Relaxed structures: Fm-3m YSe(100) on P41212 SiO2(100)

6 cells of YSe(100) on 3 of SiO2(100), with [011] along [011]; the film is strained by +4.3% and −1.3% in the plane and −0.1% along its normal. The learned potential PET-MAD placed the film on the substrate, for up to three pairs of terminations. DFT then relaxed up to 6 Å on each side of the interface, with the rest of the substrate held and the rest of the film rigid, and the same atoms of each slab alone.

The interface (96 O, 30 Se, 48 Si and 30 Y atoms), relaxed in r2SCAN+rVV10:
204
Lattice="4.9536 6.8552 0 -9.9073 6.8552 0 0 0 46.08" pbc="T T F"
O -3.817 3.572 6.798
O 1.137 3.572 6.798
O -3.817 10.427 6.798
O -4.325 6.293 7.277
O 0.629 6.293 7.277
O -4.325 13.148 7.277
O -6.868 5.474 7.357
O -1.915 5.474 7.357
O 3.039 5.474 7.357
Si -3.462 4.84 7.56
Si 1.492 4.84 7.56
Si -5.82 6.593 7.602
Si -0.867 6.593 7.602
Si 4.087 6.593 7.602
Si -3.462 11.696 7.56
O -1.288 1.179 8.068
O -6.242 8.034 8.068
O -1.288 8.034 8.068
O -3.611 4.765 9.217
O 1.343 4.765 9.217
O -3.611 11.62 9.217
Si -1.517 1.758 9.593
Si -6.471 8.613 9.593
Si -1.517 8.613 9.593
O -3.048 2.177 9.79
O -8.001 9.032 9.79
O -3.048 9.032 9.79
O -0.561 3.012 9.877
O -5.515 9.867 9.877
O -0.561 9.867 9.877
Si -3.976 3.47 10.099
Si 0.978 3.47 10.099
Si -3.976 10.325 10.099
O -6.112 7.317 10.502
O -1.158 7.317 10.502
O 3.796 7.317 10.502
O -3.779 3.877 11.649
O 1.174 3.877 11.649
O -3.779 10.733 11.649
Si -5.918 6.855 12.044
Si -0.964 6.855 12.044
Si 3.989 6.855 12.044
O -4.385 6.405 12.255
O 0.569 6.405 12.255
O -4.385 13.261 12.255
O -6.862 5.591 12.383
O -1.908 5.591 12.383
O 3.046 5.591 12.383
Si -3.441 5.141 12.593
Si 1.512 5.141 12.593
Si -3.441 11.997 12.593
O -1.303 1.264 12.988
O -6.256 8.119 12.988
O -1.303 8.119 12.988
O -3.651 4.691 14.126
O 1.302 4.691 14.126
O -3.651 11.547 14.126
Si -1.512 1.714 14.521
Si -6.466 8.569 14.521
Si -1.513 8.569 14.521
O -3.046 2.164 14.731
O -7.999 9.019 14.731
O -3.046 9.019 14.731
O -0.569 2.978 14.859
O -5.523 9.833 14.859
O -0.569 9.833 14.859
Si -3.989 3.428 15.07
Si 0.964 3.428 15.07
Si -3.989 10.283 15.07
O -6.128 7.305 15.465
O -1.174 7.305 15.465
O 3.779 7.305 15.465
O -3.779 3.877 16.603
O 1.174 3.877 16.603
O -3.779 10.733 16.603
Si -5.918 6.855 16.998
Si -0.964 6.855 16.998
Si 3.989 6.855 16.998
O -4.385 6.405 17.208
O 0.569 6.405 17.208
O -4.385 13.261 17.208
O -6.862 5.591 17.336
O -1.908 5.591 17.336
O 3.046 5.591 17.336
Si -3.441 5.141 17.546
Si 1.512 5.141 17.546
Si -3.441 11.997 17.546
O -1.303 1.264 17.942
O -6.256 8.119 17.942
O -1.303 8.119 17.942
O -3.651 4.691 19.08
O 1.302 4.691 19.08
O -3.651 11.547 19.08
Si -1.512 1.714 19.475
Si -6.466 8.569 19.475
Si -1.513 8.569 19.475
O -3.046 2.164 19.685
O -7.999 9.019 19.685
O -3.046 9.019 19.685
O -0.569 2.978 19.813
O -5.523 9.833 19.813
O -0.569 9.833 19.813
Si -3.989 3.428 20.023
Si 0.964 3.428 20.023
Si -3.989 10.283 20.023
O 3.634 7.229 20.312
O -6.07 7.327 20.414
O -1.112 7.316 20.453
O 1.076 3.773 21.578
O -3.753 3.984 21.56
O -3.717 10.678 21.564
O -4.294 13.215 21.608
Si 4.022 6.592 21.723
Si -5.904 6.868 21.939
O 3.148 5.258 21.983
Si -0.804 6.888 21.991
O -6.765 5.53 22.143
O 0.671 6.271 22.244
O -4.35 6.52 22.244
Si -3.391 12.075 22.309
O -1.886 5.744 22.449
Si 1.633 4.968 22.494
Si -3.414 5.237 22.517
O 3.634 7.584 22.897
O -6.365 8.047 22.947
O -0.917 8.268 22.854
O -3.774 12.125 23.867
O -2.46 2.677 23.98
O 1.637 4.458 24.019
O -3.78 4.836 24.137
O -4.951 9.896 24.21
Si -1.277 1.556 24.252
O 0.161 2.271 24.307
Si -1.388 8.783 24.312
O -2.359 10.048 24.302
Si -5.964 8.687 24.369
Si -3.57 3.353 24.883
Si -3.739 10.829 24.889
Si 1.184 3.289 25.109
O -2.012 7.541 25.103
O -0.016 9.382 25.131
O -7.292 9.137 25.235
O -5.34 7.593 25.425
O 3.222 7.592 25.548
Y -3.542 6.513 26.013
Se -2.78 3.677 27.028
Y -6.442 8.307 27.325
Y 2.803 7.231 27.533
Se -5.996 5.419 27.646
Se -0.047 6.648 27.619
Se -9.192 7.732 27.702
Y -0.553 9.417 27.742
Se -6.725 11.21 27.709
Y -3.884 11.693 27.681
Y 0.299 3.85 27.779
Se -3.462 8.821 27.795
Se -6.332 8.297 30.423
Y 0.625 0.918 30.545
Y -2.621 3.148 30.531
Y 3.107 4.339 30.548
Y -5.891 5.395 30.523
Se -3.027 5.993 30.48
Y -0.147 6.615 30.5
Se 2.735 7.156 30.519
Se 0.26 3.763 30.596
Y -3.333 8.846 30.584
Se -0.528 9.446 30.553
Se -3.858 11.727 30.556
Se -2.614 3.138 33.407
Y 0.276 3.709 33.407
Se -5.917 5.423 33.407
Y -3.027 5.994 33.407
Se -0.137 6.566 33.407
Y 2.752 7.137 33.407
Se -9.219 7.708 33.407
Y -6.329 8.28 33.407
Se -3.44 8.851 33.407
Y -0.55 9.422 33.407
Se -6.742 11.136 33.407
Y -3.853 11.707 33.407
Se 0.272 3.712 36.197
Se -3.03 5.997 36.197
Se 2.749 7.139 36.197
Se -6.333 8.282 36.197
Se -0.554 9.424 36.197
Se -3.856 11.71 36.197
Y -2.619 3.139 36.327
Y -5.921 5.424 36.327
Y -0.142 6.567 36.327
Y -9.224 7.709 36.327
Y -3.444 8.852 36.327
Y -6.747 11.137 36.327
Y 0.267 3.711 38.91
Y -3.036 5.996 38.91
Y 2.743 7.138 38.91
Y -6.338 8.281 38.91
Y -0.559 9.424 38.91
Y -3.862 11.709 38.91
Se -2.622 3.139 39.283
Se -5.924 5.425 39.283
Se -0.145 6.567 39.283
Se -9.227 7.71 39.283
Se -3.447 8.852 39.283
Se -6.75 11.137 39.283

The strained slab of Fm-3m YSe(100) alone (30 Se and 30 Y atoms), relaxed in r2SCAN+rVV10:
60
Lattice="4.9536 6.8552 0 -9.9073 6.8552 0 0 0 25.6" pbc="T T F"
Se -2.678 3.126 6.847
Se -5.98 5.411 6.847
Se -0.201 6.553 6.847
Se -9.283 7.696 6.847
Se -3.504 8.838 6.847
Se -6.806 11.123 6.847
Y 0.212 3.697 7.306
Y -3.091 5.982 7.306
Y 2.689 7.125 7.306
Y -6.393 8.267 7.306
Y -0.614 9.41 7.306
Y -3.916 11.695 7.306
Y -2.676 3.126 9.826
Y -5.978 5.411 9.826
Y -0.199 6.554 9.826
Y -9.281 7.696 9.826
Y -3.502 8.839 9.826
Y -6.804 11.124 9.826
Se 0.214 3.697 10.026
Se -3.089 5.983 10.026
Se 2.691 7.125 10.026
Se -6.391 8.268 10.026
Se -0.612 9.41 10.026
Se -3.914 11.695 10.026
Se -2.673 3.126 12.804
Y 0.217 3.697 12.804
Se -5.976 5.411 12.804
Y -3.086 5.982 12.804
Se -0.196 6.554 12.804
Y 2.693 7.125 12.804
Se -9.278 7.696 12.804
Y -6.388 8.267 12.804
Se -3.499 8.839 12.804
Y -0.609 9.41 12.804
Se -6.801 11.124 12.804
Y -3.912 11.695 12.804
Se 0.213 3.7 15.594
Se -3.089 5.985 15.594
Se 2.69 7.127 15.594
Se -6.392 8.27 15.594
Se -0.612 9.412 15.594
Se -3.915 11.697 15.594
Y -2.678 3.127 15.723
Y -5.98 5.412 15.723
Y -0.201 6.555 15.723
Y -9.283 7.697 15.723
Y -3.503 8.84 15.723
Y -6.806 11.125 15.723
Y 0.208 3.699 18.307
Y -3.095 5.984 18.307
Y 2.684 7.126 18.307
Y -6.397 8.269 18.307
Y -0.618 9.411 18.307
Y -3.92 11.697 18.307
Se -2.681 3.127 18.68
Se -5.983 5.412 18.68
Se -0.204 6.555 18.68
Se -9.285 7.697 18.68
Se -3.506 8.84 18.68
Se -6.809 11.125 18.68

The interface (96 O, 30 Se, 48 Si and 30 Y atoms), relaxed in r2SCAN+rVV10:
204
Lattice="4.9536 6.8552 0 -9.9073 6.8552 0 0 0 48" pbc="T T F"
O -6.232 7.179 6.875
O -1.278 7.179 6.875
O 3.676 7.179 6.875
Si -5.951 7.031 8.352
Si -0.997 7.031 8.352
Si 3.956 7.031 8.352
O -9.335 6.581 8.822
O -4.381 6.581 8.822
O 0.573 6.581 8.822
O -6.78 5.717 9.134
O -1.826 5.717 9.134
O 3.128 5.717 9.134
O -1.304 1.395 9.422
Si -3.35 5.606 9.427
Si 1.604 5.606 9.427
O -6.258 8.251 9.422
O -1.305 8.251 9.422
Si -3.35 12.461 9.427
O -3.793 4.533 10.475
O 1.16 4.533 10.475
O -3.793 11.389 10.475
Si -1.573 1.703 10.96
Si -6.527 8.559 10.96
Si -1.573 8.559 10.96
O -8.092 8.934 11.194
O -3.138 8.934 11.194
O 1.815 8.934 11.194
O -0.68 2.967 11.44
O -5.633 9.822 11.44
O -0.68 9.822 11.44
Si -4.078 3.332 11.551
Si 0.876 3.332 11.551
Si -4.078 10.187 11.551
O -6.164 7.269 11.874
O -1.21 7.269 11.874
O 3.744 7.269 11.874
O -3.779 3.877 13.025
O 1.174 3.877 13.025
O -3.779 10.733 13.025
Si -5.918 6.855 13.42
Si -0.964 6.855 13.42
Si 3.989 6.855 13.42
O -4.385 6.405 13.63
O 0.569 6.405 13.63
O -4.385 13.261 13.63
O -6.862 5.591 13.758
O -1.908 5.591 13.758
O 3.046 5.591 13.758
Si -3.441 5.141 13.968
Si 1.512 5.141 13.968
Si -3.441 11.997 13.968
O -1.303 1.264 14.364
O -6.256 8.119 14.364
O -1.303 8.119 14.364
O -3.651 4.691 15.502
O 1.302 4.691 15.502
O -3.651 11.547 15.502
Si -1.512 1.714 15.897
Si -6.466 8.569 15.897
Si -1.513 8.569 15.897
O -3.046 2.164 16.107
O -7.999 9.019 16.107
O -3.046 9.019 16.107
O -0.569 2.978 16.235
O -5.523 9.833 16.235
O -0.569 9.833 16.235
Si -3.989 3.428 16.445
Si 0.964 3.428 16.445
Si -3.989 10.283 16.445
O -6.128 7.305 16.841
O -1.174 7.305 16.841
O 3.779 7.305 16.841
O -3.779 3.877 17.979
O 1.174 3.877 17.979
O -3.779 10.733 17.979
Si -5.918 6.855 18.374
Si -0.964 6.855 18.374
Si 3.989 6.855 18.374
O -4.385 6.405 18.584
O 0.569 6.405 18.584
O -4.385 13.261 18.584
O -6.862 5.591 18.712
O -1.908 5.591 18.712
O 3.046 5.591 18.712
Si -3.441 5.141 18.922
Si 1.512 5.141 18.922
Si -3.441 11.997 18.922
O -1.303 1.264 19.317
O -6.256 8.119 19.317
O -1.303 8.119 19.317
O -3.651 4.691 20.455
O 1.302 4.691 20.455
O -3.651 11.547 20.455
Si -1.512 1.714 20.851
Si -6.466 8.569 20.851
Si -1.513 8.569 20.851
O -3.046 2.164 21.061
O -7.999 9.019 21.061
O -3.046 9.019 21.061
O -0.569 2.978 21.189
O -5.523 9.833 21.189
O -0.569 9.833 21.189
Si -3.989 3.428 21.399
Si 0.964 3.428 21.399
Si -3.989 10.283 21.399
O -6.221 7.39 21.907
O -1.272 7.361 21.872
O 3.74 7.406 21.953
O 1.371 3.772 22.91
O -3.656 3.895 22.89
O -3.762 10.72 22.933
O 0.668 6.26 23.037
O -4.3 6.476 23.256
Si -0.814 6.818 23.311
Si -5.869 6.855 23.39
Si 4.07 6.897 23.462
O -4.309 13.236 23.461
O -6.773 5.528 23.636
Si 1.548 5.128 23.744
Si -3.422 5.231 23.757
O -1.861 5.668 23.78
O 3.072 5.656 23.853
Si -3.369 11.987 23.853
O -0.607 7.922 24.475
O -0.981 1.185 24.608
O -6.086 7.878 24.613
O -3.995 4.842 25.203
O 0.857 4.787 25.175
O -2.625 9.186 25.3
O -3.625 11.603 25.413
O -2.666 2.625 25.845
O -7.64 9.515 25.814
Si -1.286 8.412 25.877
Si -6.336 8.516 26.125
Si -1.477 1.53 26.153
Si -3.59 10.158 26.156
Si 1.073 3.612 26.256
Si -3.776 3.692 26.295
O -5.099 9.623 26.316
O -0.227 9.689 26.545
O -0.222 2.671 26.763
O -3.363 4.502 27.605
O 1.326 4.455 27.631
O -2.94 10.309 27.654
Y 2.451 6.266 28.396
Y -1.071 8.943 28.561
Y -6.505 7.591 29.041
Y 0.139 3.145 29.079
Se -9.406 7.011 29.307
Y -3.924 10.991 29.435
Se -2.743 2.181 29.517
Y -3.151 5.206 29.465
Se -0.366 6.1 29.507
Se -3.691 8.009 29.536
Se -6.012 4.834 29.592
Se -6.726 10.422 29.591
Se 0.145 3.016 32.176
Se -6.466 7.564 32.246
Y -2.759 2.363 32.336
Se 2.647 6.397 32.291
Y -9.329 7.001 32.294
Se -0.695 8.722 32.269
Se -3.973 11.006 32.326
Y -6.058 4.727 32.405
Se -3.139 5.256 32.367
Y -0.236 5.881 32.356
Y -3.583 8.149 32.378
Y -6.851 10.403 32.396
Se -2.741 2.422 35.213
Y 0.149 2.993 35.213
Se -6.043 4.707 35.213
Y -3.154 5.278 35.213
Se -0.264 5.85 35.213
Y 2.626 6.421 35.213
Se -9.346 6.992 35.213
Y -6.456 7.564 35.213
Se -3.567 8.135 35.213
Y -0.677 8.706 35.213
Se -6.869 10.42 35.213
Y -3.979 10.991 35.213
Se 0.145 2.996 38.003
Se -3.157 5.281 38.003
Se 2.622 6.423 38.003
Se -6.46 7.566 38.003
Se -0.68 8.708 38.003
Se -3.983 10.993 38.003
Y -2.746 2.423 38.132
Y -6.048 4.708 38.132
Y -0.269 5.851 38.132
Y -9.35 6.993 38.132
Y -3.571 8.136 38.132
Y -6.874 10.421 38.132
Y 0.14 2.995 40.715
Y -3.163 5.28 40.715
Y 2.616 6.422 40.715
Y -6.465 7.565 40.715
Y -0.686 8.707 40.715
Y -3.988 10.993 40.715
Se -2.748 2.423 41.088
Se -6.051 4.708 41.088
Se -0.272 5.851 41.088
Se -9.353 6.994 41.088
Se -3.574 8.136 41.088
Se -6.877 10.421 41.088
